Relaxed structures from a DFT study of an In dangling bond (backed by two As and one O) near the interface of HfO2 on In-terminated InAs(001)

They can include metastable forms and reference structures, such as a clean host or a free molecule. Learned potentials proposed many of the starting structures, and made any amorphous part.

A reaction's end (As40FH2Hf42In48O95, net moment 1 μB), relaxed in r2SCAN:
228
Lattice="12.2171 0 0 0 12.2171 0 -0.5656 0.4822 28.2393" pbc="T T T"
O 0.922 0.725 0.041
In 5.906 3.246 0.225
In 12.088 2.74 0.267
In 8.62 6.873 0.421
In 9.305 11.897 0.437
In 2.874 0.067 0.769
In 2.776 6.52 0.757
As 10.674 7.956 1.6
As 1.229 4.628 1.712
As 7.376 4.889 1.707
As 10.382 1.61 1.836
As 7.366 10.785 1.768
As 4.571 1.66 1.929
As 4.542 8.029 1.857
As 1.297 10.658 2.037
In 11.914 6.221 3.204
In 9.03 9.281 3.241
In 2.904 3.231 3.257
In 8.866 3.286 3.264
In 5.988 0.098 3.437
In 12.001 0.122 3.367
In 5.905 6.331 3.366
In 2.904 9.258 3.514
As 1.358 1.698 4.798
As 10.449 4.726 4.812
As 4.353 4.779 4.838
As 1.275 7.664 4.835
As 7.495 7.818 4.845
As 7.461 1.719 4.882
As 10.444 10.832 4.865
As 4.425 10.843 4.963
In 12.034 3.21 6.324
In 12.011 9.277 6.334
In 2.836 0.177 6.384
In 8.96 0.156 6.407
In 5.878 3.236 6.363
In 2.809 6.23 6.417
In 8.953 6.252 6.375
In 5.967 9.305 6.429
As 4.338 1.725 7.901
As 10.53 1.676 7.873
As 1.268 4.737 7.944
As 7.398 4.76 7.901
As 4.374 7.777 7.892
As 10.48 7.778 7.891
As 1.343 10.794 7.867
As 7.465 10.838 7.968
In 8.99 3.229 9.346
In 5.851 0.161 9.39
In 2.868 9.292 9.447
In 12.004 12.291 9.378
In 2.814 3.229 9.456
In 5.869 6.279 9.452
In 11.99 6.312 9.475
In 8.983 9.258 9.482
As 7.447 1.694 10.814
As 1.257 1.649 10.897
As 4.291 4.819 10.991
As 10.408 4.794 10.952
As 1.295 7.843 11.035
As 7.395 7.772 11.03
As 10.614 10.699 10.981
As 4.412 10.809 10.966
In 8.93 12.243 12.218
In 5.996 3.318 12.296
In 11.925 3.195 12.371
In 2.79 12.329 12.375
In 2.755 6.326 12.601
In 8.9 6.259 12.592
In 5.948 9.344 12.603
In -0.073 9.345 12.774
As 4.472 1.686 13.624
As 10.197 1.711 13.728
As 1.228 4.6 14.023
As 7.683 10.81 14.012
As 7.339 4.678 14.139
As 4.215 7.996 14.139
As 10.509 7.642 14.207
As 1.458 11.059 14.247
In 5.911 12.379 15.125
In 3.092 3.176 15.199
In 11.794 0.462 15.299
In 5.553 6.141 15.355
In 8.493 2.686 15.512
In 11.472 5.507 15.494
In 9.359 9.465 15.756
In 3.182 9.754 15.936
O 3.977 4.916 16.066
O 11.002 10.857 16.074
O 10.005 4.137 16.163
O 4.989 10.891 16.246
O 6.677 1.696 16.453
O 2.704 1.743 16.597
O -0.168 2.049 16.779
F 7.385 9.499 16.838
O 9.419 1.673 17.218
O 1.551 9.262 17.328
O 10.671 8.45 17.514
O 11.747 5.398 17.688
O 8.345 6.541 17.697
O 5.444 6.683 17.689
H 4.968 7.611 17.702
Hf -0.293 10.166 17.737
Hf 10.677 3.23 17.837
O 4.207 8.933 17.775
Hf 1.43 1.716 18.001
Hf 3.777 5.245 18.061
Hf 5.799 10.356 18.09
Hf 5.85 1.846 18.285
O 4.674 3.375 18.283
O 0.747 11.956 18.26
O 2.238 3.933 18.532
Hf 10.193 6.727 18.465
O 4.978 12.295 18.464
O 7.545 11.42 18.649
O 2.257 6.548 18.657
O 10.108 10.906 18.655
Hf 9.093 0.51 18.85
Hf 7.103 6.846 19.135
Hf 2.578 8.677 19.081
O 0.088 3.114 19.205
O 9.721 4.623 19.165
O 7.559 2.055 19.292
O 6.864 8.886 19.256
Hf 0.722 5.189 19.445
O 2.595 1.304 19.638
O 10.026 2.148 19.674
O 0.429 9.631 19.666
O 2.883 10.609 19.67
Hf 8.633 9.984 19.811
O 11.724 6.906 19.927
O 9.006 7.745 19.886
O 4.335 5.124 20.016
O 7.191 5.069 20.096
O 4.331 7.91 20.165
O 5.308 10.465 20.187
Hf 3.431 3.212 20.252
O 5.029 1.917 20.412
Hf 8.465 3.523 20.354
Hf 1.221 11.506 20.392
Hf 4.251 12.13 20.403
O 11.739 12.541 20.57
O 9.012 11.862 20.815
O 2.124 4.942 20.975
Hf 11.544 2.39 21.11
O 1.837 7.872 21.067
Hf -0.067 8.431 21.264
O 10.225 9.529 21.255
O -0.297 4.563 21.385
Hf 3.473 6.521 21.407
Hf 5.638 8.935 21.445
O 6.886 7.293 21.504
O 7.695 9.768 21.747
O 1.262 2.543 21.778
O 2.655 12.177 21.787
O 5.832 12.358 21.856
O 9.735 3.239 22.009
O 6.977 3.287 22.048
O 8.876 5.831 22.043
Hf 8.882 7.938 22.046
Hf 10.597 11.523 22.119
O 0.412 10.455 22.156
O 3.733 2.944 22.273
Hf 6.902 5.296 22.382
O 4.995 5.603 22.502
Hf 5.504 1.956 22.58
O 10.864 7.433 22.644
O 11.206 1.178 22.716
O 4.245 8.073 22.741
Hf 10.565 5.096 22.825
Hf 1.424 4.488 22.881
Hf 7.165 11.424 23.149
Hf 2.319 1.456 23.206
O 5.583 10.135 23.191
O 2.731 5.905 23.307
O 9.058 12.262 23.46
O 0.094 5.647 23.838
Hf 9.854 1.953 24.003
O 8.617 8.041 23.992
O 10.862 10.619 24.049
O 4.088 1.051 24.053
O 6.699 1.069 24.068
O 11.122 3.516 24.132
O 1.023 0.418 24.328
O 1.881 3.162 24.296
O 6.841 5.356 24.374
Hf 4.536 6.151 24.424
Hf 0.748 10.586 24.385
Hf 4.289 9.264 24.524
O 9.839 5.739 24.686
O 0.399 8.578 24.685
O 2.765 10.587 24.692
Hf 10.611 7.826 24.818
O 8.394 3.04 24.873
O 7.76 10.527 24.946
O 5.777 7.827 25.043
O 3.209 7.662 25.239
O 4.139 4.535 25.394
O 10.661 0.956 25.538
Hf 9.613 11.212 25.644
Hf 11.599 4.811 25.726
Hf 7.483 8.587 25.73
Hf 7.009 1.832 25.932
Hf 8.276 4.871 25.914
O 9.723 9.14 26.04
O 5.065 10.439 26.033
Hf 3.921 12.248 25.978
Hf 1.376 7.367 26.093
O 1.391 5.337 26.174
Hf 0.369 0.998 26.297
Hf 2.552 3.66 26.278
O 11.546 6.821 26.261
O 0.259 11.104 26.321
O 2.442 1.449 26.445
O 8.224 0.494 26.621
O 0.282 3.122 26.571
O 8.11 6.761 26.614
O 5.284 1.264 26.662
O 6.923 3.635 26.97
O 10.037 4.341 26.963
H 2.914 6.715 27.399
O 1.038 8.452 27.728
O 6.931 8.899 27.66
O 10.1 11.19 27.651
O 3.501 11.489 27.829
O 3.393 4.06 27.968
In -0.402 10.001 28.168
In 5.181 10.105 28.205

A reaction's end (As40FH2Hf42In48O95, net moment 1 μB), relaxed in r2SCAN under constraints:
228
Lattice="12.2171 0 0 0 12.2171 0 -0.5656 0.4822 28.2393" pbc="T T T"
O 0.895 0.728 0.043
In 5.9 3.257 0.229
In 12.063 2.747 0.262
In 8.623 6.875 0.419
In 9.295 11.898 0.449
In 2.867 0.087 0.746
In 2.772 6.516 0.756
As 10.679 7.952 1.599
As 1.224 4.625 1.711
As 7.382 4.891 1.711
As 10.377 1.61 1.846
As 7.36 10.779 1.777
As 4.571 1.661 1.925
As 4.539 8.025 1.859
As 1.307 10.669 2.031
In 11.917 6.219 3.205
In 9.037 9.277 3.237
In 2.906 3.231 3.25
In 8.866 3.287 3.272
In 5.984 0.099 3.436
In 12.009 0.123 3.364
In 5.909 6.333 3.365
In 2.907 9.264 3.51
As 1.368 1.697 4.797
As 10.454 4.725 4.817
As 4.359 4.774 4.832
As 1.282 7.666 4.831
As 7.509 7.813 4.843
As 7.461 1.715 4.885
As 10.453 10.828 4.857
As 4.428 10.843 4.968
In 12.044 3.206 6.321
In 12.019 9.277 6.33
In 8.972 0.15 6.397
In 2.841 0.179 6.391
In 5.883 3.239 6.364
In 2.823 6.233 6.406
In 8.956 6.243 6.382
In 5.991 9.31 6.418
As 4.352 1.724 7.907
As 10.544 1.663 7.862
As 1.283 4.738 7.932
As 7.408 4.747 7.912
As 4.414 7.767 7.868
As 10.487 7.777 7.889
As 1.347 10.791 7.868
As 7.484 10.84 7.969
In 9.003 3.199 9.343
In 5.883 0.174 9.398
In 2.924 9.299 9.405
In 12.003 12.284 9.384
In 2.83 3.238 9.451
In 5.892 6.284 9.46
In 12.001 6.306 9.461
In 8.994 9.253 9.486
As 1.272 1.648 10.877
As 7.478 1.683 10.851
As 10.421 4.778 10.926
As 4.453 10.802 10.948
As 4.311 4.823 10.991
As 1.37 7.821 10.967
As 7.408 7.781 11.05
As 10.595 10.712 10.996
In 11.932 3.182 12.35
In 6.026 3.338 12.302
In 8.874 12.178 12.317
In 2.848 12.348 12.331
In 2.772 6.318 12.606
In 8.932 6.251 12.574
In 5.971 9.362 12.642
In 0.03 9.359 12.654
As 4.517 1.688 13.613
As 10.201 1.707 13.717
As 1.28 4.544 14.003
As 10.729 7.538 14.05
As 4.201 8.003 14.135
As 7.349 4.724 14.153
As 7.686 10.736 14.169
As 1.493 11.076 14.166
In 3.159 3.174 15.206
In 5.876 12.358 15.163
In 11.888 0.523 15.251
In 5.573 6.209 15.395
In 8.502 2.707 15.499
In 11.553 5.451 15.493
In 9.764 9.397 15.595
In 3.127 9.753 15.931
O 10.04 4.134 16.149
O 4 4.938 16.07
O 11.21 10.907 16.058
O 4.765 11.038 16.305
O 6.668 1.727 16.437
O 2.737 1.765 16.616
F 6.514 9.104 16.744
O -0.131 2.056 16.776
O 9.422 1.681 17.188
O 1.533 9.285 17.335
O 10.766 8.436 17.487
O 11.765 5.391 17.687
O 8.373 6.548 17.677
O 5.438 6.685 17.695
H 4.976 7.611 17.697
Hf 10.688 3.218 17.835
O 4.101 8.916 17.798
Hf -0.264 10.217 17.786
Hf 1.46 1.739 18.022
Hf 3.76 5.271 18.063
Hf 5.673 10.316 18.086
Hf 5.837 1.868 18.269
O 4.67 3.408 18.299
O 0.781 11.984 18.313
Hf 10.219 6.741 18.445
O 2.236 3.943 18.537
O 7.548 11.326 18.505
O 4.982 12.335 18.502
O 10.115 10.901 18.637
O 2.233 6.556 18.68
Hf 9.057 0.488 18.79
Hf 7.126 6.858 19.111
Hf 2.533 8.686 19.109
O 0.09 3.106 19.213
O 9.729 4.608 19.15
O 7.552 2.033 19.27
O 6.847 8.884 19.289
Hf 0.716 5.186 19.465
O 10.019 2.116 19.646
O 2.616 1.347 19.669
O 0.461 9.63 19.697
O 2.889 10.628 19.692
Hf 8.601 9.984 19.793
O 11.716 6.909 19.931
O 9.014 7.756 19.865
O 4.336 5.164 20.012
O 7.205 5.074 20.079
O 4.291 7.942 20.191
O 5.307 10.482 20.216
Hf 3.459 3.238 20.254
Hf 8.464 3.509 20.329
O 5.053 1.95 20.432
Hf 1.234 11.512 20.435
Hf 4.262 12.157 20.421
O 11.732 12.525 20.588
O 8.981 11.861 20.757
O 2.13 4.926 20.984
Hf 11.529 2.377 21.106
O 1.81 7.848 21.116
Hf -0.08 8.428 21.285
O 10.217 9.534 21.25
O -0.3 4.569 21.383
Hf 3.465 6.527 21.421
Hf 5.632 8.936 21.447
O 6.885 7.294 21.503
O 1.223 2.535 21.819
O 7.691 9.779 21.755
O 2.657 12.188 21.811
O 5.82 12.375 21.881
O 9.729 3.24 21.987
O 6.985 3.291 22.042
O 8.876 5.843 22.042
Hf 8.874 7.949 22.043
Hf 10.564 11.52 22.101
O 0.403 10.453 22.176
O 3.719 2.942 22.283
Hf 6.902 5.301 22.366
O 4.99 5.586 22.503
Hf 5.503 1.978 22.594
O 11.179 1.173 22.716
O 10.853 7.437 22.654
Hf 10.557 5.095 22.82
O 4.253 8.052 22.764
Hf 1.417 4.481 22.886
Hf 2.314 1.463 23.223
O 5.566 10.131 23.198
Hf 7.14 11.425 23.17
O 2.727 5.894 23.318
O 9.029 12.267 23.423
O 0.084 5.642 23.84
Hf 9.833 1.949 23.996
O 8.607 8.051 23.991
O 10.839 10.632 24.047
O 4.082 1.062 24.079
O 6.688 1.075 24.087
O 11.098 3.514 24.13
O 1.014 0.424 24.341
O 1.875 3.168 24.315
O 6.84 5.362 24.365
Hf 4.535 6.15 24.424
Hf 0.727 10.591 24.384
Hf 4.274 9.261 24.533
O 9.829 5.74 24.684
O 0.381 8.583 24.692
O 2.747 10.582 24.7
Hf 10.596 7.825 24.823
O 8.38 3.042 24.878
O 7.753 10.536 24.962
O 5.765 7.828 25.06
O 3.197 7.659 25.243
O 4.136 4.54 25.407
O 10.64 0.956 25.534
Hf 11.589 4.81 25.723
Hf 7.473 8.59 25.733
Hf 9.608 11.211 25.66
Hf 7 1.835 25.948
Hf 8.265 4.875 25.907
O 9.715 9.14 26.047
O 5.056 10.441 26.035
Hf 3.915 12.251 25.986
Hf 1.364 7.369 26.095
O 1.379 5.339 26.182
Hf 0.349 1.004 26.298
Hf 2.546 3.668 26.289
O 11.535 6.819 26.264
O 0.227 11.109 26.324
O 2.43 1.447 26.475
O 8.218 0.498 26.635
O 0.268 3.124 26.572
O 8.105 6.765 26.613
O 5.277 1.263 26.682
O 6.912 3.645 26.973
O 10.027 4.342 26.964
H 2.909 6.718 27.398
O 1.03 8.453 27.732
O 6.928 8.901 27.667
O 10.087 11.186 27.667
O 3.497 11.483 27.837
O 3.385 4.072 27.981
In -0.406 10.004 28.173
In 5.175 10.105 28.208

A reaction's end (As40FH2Hf42In48O95, net moment 1 μB), relaxed in r2SCAN:
228
Lattice="12.2171 0 0 0 12.2171 0 -0.5656 0.4822 28.2393" pbc="T T T"
O 0.898 0.736 0.042
In 12.054 2.751 0.245
In 5.907 3.243 0.201
In 8.62 6.878 0.417
In 9.302 11.895 0.433
In 2.875 0.095 0.728
In 2.774 6.516 0.755
As 10.674 7.96 1.604
As 1.219 4.625 1.71
As 7.374 4.883 1.705
As 10.376 1.608 1.841
As 7.366 10.78 1.775
As 4.572 1.666 1.926
As 4.541 8.028 1.859
As 1.31 10.674 2.021
In 2.898 3.229 3.249
In 11.907 6.217 3.2
In 9.026 9.275 3.244
In 8.857 3.279 3.264
In 5.979 0.094 3.431
In 12.002 0.117 3.355
In 5.898 6.323 3.358
In 2.896 9.26 3.502
As 1.354 1.694 4.801
As 10.442 4.718 4.817
As 4.345 4.775 4.843
As 1.269 7.664 4.835
As 7.488 7.806 4.85
As 7.454 1.708 4.891
As 10.445 10.829 4.867
As 4.422 10.835 4.966
In 12.024 3.198 6.324
In 12.002 9.268 6.336
In 8.956 0.142 6.41
In 2.832 0.169 6.379
In 5.871 3.231 6.362
In 2.799 6.227 6.416
In 8.942 6.238 6.378
In 5.959 9.289 6.43
As 4.331 1.717 7.902
As 10.525 1.663 7.884
As 1.254 4.733 7.947
As 7.389 4.748 7.915
As 4.364 7.768 7.902
As 10.469 7.766 7.897
As 1.339 10.784 7.87
As 7.468 10.812 7.974
In 2.801 3.218 9.45
In 8.986 3.219 9.356
In 12.007 12.281 9.383
In 5.849 12.36 9.376
In 5.861 6.274 9.464
In 11.97 6.297 9.483
In 8.973 9.228 9.505
In 2.863 9.29 9.455
As 7.453 1.657 10.805
As 1.25 1.645 10.904
As 4.285 4.794 10.988
As 10.394 4.784 10.971
As 1.289 7.829 11.038
As 10.627 10.674 10.98
As 4.402 10.818 10.964
As 7.378 7.752 11.06
In 8.937 12.212 12.22
In 5.966 3.246 12.278
In 11.914 3.178 12.386
In 2.784 12.331 12.388
In 8.852 6.203 12.629
In 2.724 6.262 12.598
In 5.915 9.342 12.614
In -0.07 9.326 12.784
As 4.462 1.663 13.659
As 10.203 1.679 13.727
As 1.228 4.562 14.04
As 7.707 10.761 13.997
As 7.285 4.598 14.11
As 4.093 8.035 14.069
As 10.498 7.621 14.182
As 1.454 11.047 14.247
In 5.967 12.363 15.113
In 3.177 3.246 15.244
In 11.792 0.456 15.323
H 6.374 7.804 15.319
In 8.511 2.691 15.503
In 11.491 5.526 15.505
In 5.803 6.156 15.62
In 9.404 9.415 15.796
O 4.01 5.017 16.036
In 3.195 9.774 15.972
O 10.028 4.142 16.134
O 11.005 10.845 16.064
O 5.052 10.86 16.197
O 6.69 1.684 16.441
O 2.695 1.773 16.569
O -0.175 2.041 16.775
F 7.541 9.581 16.887
O 9.41 1.697 17.22
O 1.532 9.258 17.323
O 10.669 8.463 17.49
O 11.756 5.417 17.671
O 8.384 6.584 17.68
Hf 10.673 3.248 17.836
O 5.619 6.317 17.773
O 4.157 9.068 17.8
Hf -0.277 10.189 17.752
Hf 1.44 1.757 17.992
Hf 3.875 5.283 18.077
Hf 5.802 10.331 18.087
O 0.748 11.97 18.234
Hf 5.847 1.827 18.278
O 4.664 3.347 18.251
O 4.959 12.274 18.446
O 2.253 3.919 18.54
Hf 10.198 6.753 18.484
O 10.099 10.921 18.645
O 2.293 6.542 18.672
O 7.53 11.45 18.69
Hf 9.086 0.52 18.86
Hf 7.066 6.821 19.088
Hf 2.609 8.68 19.066
O 0.084 3.13 19.191
O 9.721 4.636 19.151
O 6.88 8.875 19.237
O 7.552 2.071 19.29
Hf 0.755 5.202 19.423
O 2.564 1.258 19.631
O 10.026 2.165 19.671
O 0.413 9.662 19.672
O 2.874 10.598 19.723
Hf 8.638 9.989 19.804
O 11.763 6.918 19.922
O 9.056 7.783 19.898
O 4.337 5.074 20.062
O 7.216 5.079 20.127
O 4.354 7.887 20.158
O 5.317 10.455 20.183
Hf 3.418 3.212 20.25
O 5.012 1.906 20.398
Hf 8.467 3.528 20.354
Hf 1.234 11.55 20.384
Hf 4.255 12.115 20.396
O 11.729 12.556 20.559
O 9.018 11.882 20.823
O 2.113 4.96 20.981
Hf 11.548 2.403 21.105
O 1.852 7.89 21.083
Hf -0.049 8.447 21.255
O 10.235 9.56 21.275
O -0.297 4.564 21.389
Hf 3.474 6.523 21.41
Hf 5.646 8.928 21.44
O 6.899 7.302 21.516
O 7.699 9.777 21.738
O 1.279 2.554 21.761
O 2.671 12.197 21.8
O 5.842 12.359 21.847
O 9.736 3.243 22.015
O 6.976 3.288 22.047
Hf 8.893 7.95 22.038
O 8.888 5.847 22.06
Hf 10.609 11.533 22.114
O 0.429 10.489 22.163
O 3.741 2.949 22.278
Hf 6.91 5.308 22.368
O 5.006 5.626 22.517
Hf 5.509 1.959 22.569
O 10.878 7.447 22.642
O 11.231 1.194 22.719
O 4.244 8.088 22.741
Hf 10.575 5.109 22.825
Hf 1.426 4.497 22.882
Hf 7.179 11.428 23.129
Hf 2.331 1.47 23.201
O 5.598 10.141 23.191
O 2.74 5.905 23.316
O 9.071 12.273 23.466
O 0.102 5.664 23.842
Hf 9.867 1.966 23.992
O 8.633 8.054 23.995
O 4.093 1.063 24.066
O 6.704 1.074 24.061
O 11.134 3.53 24.136
O 10.875 10.631 24.055
O 1.044 0.435 24.343
O 1.887 3.173 24.302
O 6.86 5.358 24.376
Hf 4.542 6.159 24.432
Hf 0.761 10.602 24.37
Hf 4.3 9.274 24.517
O 9.849 5.749 24.695
O 0.414 8.595 24.688
O 2.777 10.597 24.695
Hf 10.623 7.841 24.811
O 8.408 3.043 24.879
O 7.772 10.536 24.939
O 5.787 7.837 25.041
O 3.221 7.673 25.245
O 4.15 4.547 25.414
O 10.664 0.969 25.539
Hf 9.619 11.221 25.635
Hf 11.61 4.826 25.726
Hf 7.496 8.597 25.72
Hf 7.015 1.835 25.922
Hf 8.277 4.883 25.899
O 9.736 9.151 26.043
O 5.076 10.453 26.031
Hf 3.93 12.258 25.974
Hf 1.385 7.383 26.091
O 1.4 5.353 26.178
Hf 0.367 1.008 26.294
Hf 2.554 3.671 26.282
O 11.556 6.837 26.259
O 0.268 11.118 26.322
O 2.449 1.452 26.485
O 8.224 0.499 26.626
O 0.295 3.136 26.572
O 8.113 6.767 26.618
O 5.29 1.278 26.668
O 6.927 3.642 26.965
O 10.054 4.345 26.974
H 2.926 6.724 27.405
O 1.043 8.458 27.736
O 6.937 8.906 27.66
O 10.103 11.197 27.653
O 3.514 11.489 27.832
O 3.386 4.067 27.982
In -0.395 10.014 28.15
In 5.186 10.108 28.195

A reaction's end (As40FH2Hf42In48O95, net moment 1 μB), relaxed in r2SCAN:
228
Lattice="12.2171 0 0 0 12.2171 0 -0.5656 0.4822 28.2393" pbc="T T T"
O 0.883 0.733 0.041
In 12.049 2.749 0.244
In 5.912 3.258 0.217
In 8.628 6.873 0.421
In 9.303 11.901 0.443
In 2.875 0.104 0.719
In 2.771 6.52 0.762
As 10.676 7.962 1.609
As 1.215 4.627 1.707
As 7.379 4.894 1.716
As 10.374 1.615 1.849
As 7.362 10.787 1.776
As 4.57 1.672 1.923
As 4.537 8.031 1.867
As 1.315 10.688 2.022
In 2.897 3.237 3.247
In 11.913 6.223 3.205
In 9.028 9.286 3.241
In 8.861 3.29 3.274
In 5.978 0.106 3.431
In 12.007 0.129 3.361
In 5.903 6.337 3.369
In 2.898 9.275 3.508
As 1.354 1.71 4.804
As 10.446 4.734 4.823
As 4.344 4.784 4.838
As 1.271 7.677 4.836
As 7.449 1.723 4.891
As 7.492 7.829 4.852
As 10.443 10.841 4.863
As 4.419 10.856 4.968
In 12.03 3.218 6.331
In 12.002 9.284 6.333
In 2.831 0.19 6.388
In 8.96 0.163 6.405
In 5.869 3.249 6.365
In 2.806 6.242 6.414
In 8.951 6.265 6.379
In 5.966 9.322 6.429
As 4.329 1.741 7.912
As 10.524 1.682 7.881
As 7.386 4.78 7.902
As 4.373 7.794 7.886
As 10.481 7.785 7.904
As 1.329 10.807 7.867
As 1.264 4.752 7.951
As 7.469 10.85 7.978
In 8.982 3.247 9.338
In 5.857 0.184 9.393
In 2.853 9.298 9.432
In 11.999 12.302 9.387
In 2.809 3.248 9.467
In 5.873 6.314 9.454
In 11.989 6.319 9.494
In 8.982 9.265 9.494
As 7.433 1.737 10.82
As 1.251 1.661 10.905
As 4.401 10.818 10.937
As 10.396 4.798 10.953
As 4.28 4.868 10.983
As 1.308 7.848 11.044
As 10.608 10.712 10.993
As 7.401 7.783 11.053
In 8.9 12.258 12.208
In 5.987 3.384 12.293
In 11.911 3.203 12.378
In 2.802 12.331 12.359
In 2.758 6.338 12.639
In 8.923 6.275 12.618
In 5.932 9.38 12.586
In -0.085 9.331 12.774
As 4.409 1.779 13.585
As 10.203 1.699 13.725
As 1.218 4.601 14.024
As 7.671 10.825 14.009
As 7.325 4.723 14.149
As 10.53 7.653 14.214
As 4.258 7.969 14.17
As 1.446 11.07 14.21
In 6.002 0.354 14.975
In 11.791 0.46 15.322
In 3.065 3.21 15.254
In 8.541 2.753 15.502
In 11.505 5.55 15.52
In 5.608 6.173 15.52
H 5.539 10.23 15.627
In 9.364 9.425 15.892
In 3.016 9.643 15.915
O 5.004 10.935 16.038
O 3.924 4.947 16.061
O 11.103 10.847 16.085
O 10.065 4.143 16.155
O 6.697 1.748 16.419
O 2.742 1.718 16.604
F 6.751 9.212 16.69
O -0.13 2.025 16.782
O 9.438 1.68 17.191
O 1.488 9.181 17.332
O 10.795 8.402 17.588
O 11.788 5.379 17.698
O 5.617 6.356 17.672
O 8.434 6.568 17.667
Hf 10.712 3.219 17.842
O 4.068 9.135 17.758
Hf -0.288 10.156 17.773
Hf 1.467 1.699 18.02
Hf 3.872 5.3 18.07
Hf 5.746 10.259 18.15
Hf 5.842 1.812 18.258
O 4.7 3.363 18.284
O 0.8 11.945 18.296
O 4.967 12.242 18.418
O 2.283 3.919 18.542
Hf 10.237 6.719 18.524
O 7.581 11.332 18.536
O 2.3 6.542 18.698
O 10.14 10.893 18.668
Hf 9.088 0.483 18.807
Hf 7.083 6.797 19.022
Hf 2.566 8.68 19.098
O 0.116 3.085 19.207
O 9.746 4.592 19.16
O 6.891 8.853 19.248
O 7.561 2.013 19.253
Hf 0.776 5.161 19.443
O 2.625 1.293 19.657
O 10.036 2.115 19.651
O 0.483 9.617 19.701
O 2.903 10.596 19.744
Hf 8.649 9.962 19.809
O 9.052 7.759 19.905
O 4.379 5.116 20.043
O 11.778 6.876 19.972
O 7.243 5.067 20.086
Hf 3.49 3.219 20.217
O 4.334 7.919 20.156
O 5.353 10.458 20.21
Hf 8.469 3.486 20.33
O 5.068 1.886 20.383
Hf 1.241 11.503 20.426
Hf 4.264 12.119 20.403
O 11.742 12.521 20.583
O 9.001 11.857 20.778
O 2.157 4.906 20.984
Hf 11.548 2.371 21.11
O 1.854 7.856 21.124
Hf -0.043 8.413 21.29
O 10.245 9.535 21.273
O -0.279 4.541 21.388
Hf 3.486 6.509 21.409
O 6.895 7.281 21.531
Hf 5.653 8.903 21.458
O 1.242 2.516 21.818
O 7.706 9.762 21.75
O 2.687 12.175 21.81
O 5.829 12.342 21.873
O 9.737 3.227 21.993
O 6.988 3.269 22.021
Hf 8.89 7.928 22.045
O 8.893 5.831 22.06
Hf 10.589 11.512 22.11
O 0.425 10.461 22.185
O 3.749 2.904 22.253
Hf 6.915 5.288 22.353
O 5.006 5.579 22.512
Hf 5.521 1.945 22.579
O 11.202 1.166 22.721
O 10.873 7.428 22.662
Hf 10.58 5.086 22.819
O 4.263 8.045 22.752
Hf 1.437 4.466 22.88
Hf 2.339 1.449 23.211
O 5.591 10.11 23.201
Hf 7.164 11.407 23.157
O 2.745 5.884 23.311
O 9.051 12.252 23.441
O 0.107 5.63 23.838
Hf 9.848 1.945 23.992
O 8.625 8.043 24.003
O 4.102 1.05 24.084
O 6.708 1.064 24.075
O 11.116 3.507 24.133
O 10.861 10.622 24.058
O 1.041 0.422 24.348
O 1.913 3.158 24.31
O 6.867 5.346 24.36
Hf 4.546 6.14 24.424
Hf 0.746 10.588 24.383
Hf 4.289 9.253 24.531
O 9.851 5.733 24.69
O 0.401 8.58 24.694
O 2.766 10.576 24.701
Hf 10.611 7.824 24.823
O 8.395 3.033 24.878
O 7.765 10.526 24.96
O 5.779 7.817 25.058
O 3.21 7.652 25.241
O 4.156 4.534 25.415
O 10.652 0.953 25.535
Hf 11.61 4.809 25.72
Hf 7.487 8.581 25.73
Hf 9.617 11.206 25.654
Hf 7.009 1.829 25.938
Hf 8.278 4.872 25.895
O 5.067 10.432 26.037
Hf 3.927 12.242 25.984
Hf 1.379 7.37 26.097
O 9.73 9.138 26.055
O 1.4 5.339 26.18
Hf 0.357 1.001 26.294
Hf 2.558 3.663 26.288
O 11.553 6.816 26.263
O 0.248 11.109 26.329
O 2.444 1.437 26.501
O 8.226 0.495 26.633
O 0.293 3.124 26.567
O 8.115 6.756 26.62
O 5.29 1.254 26.68
O 6.925 3.638 26.971
O 10.05 4.33 26.967
H 2.92 6.722 27.409
O 1.036 8.454 27.737
O 6.935 8.896 27.668
O 10.096 11.188 27.667
O 3.511 11.477 27.841
O 3.393 4.071 27.983
In -0.398 10.009 28.168
In 5.184 10.1 28.207
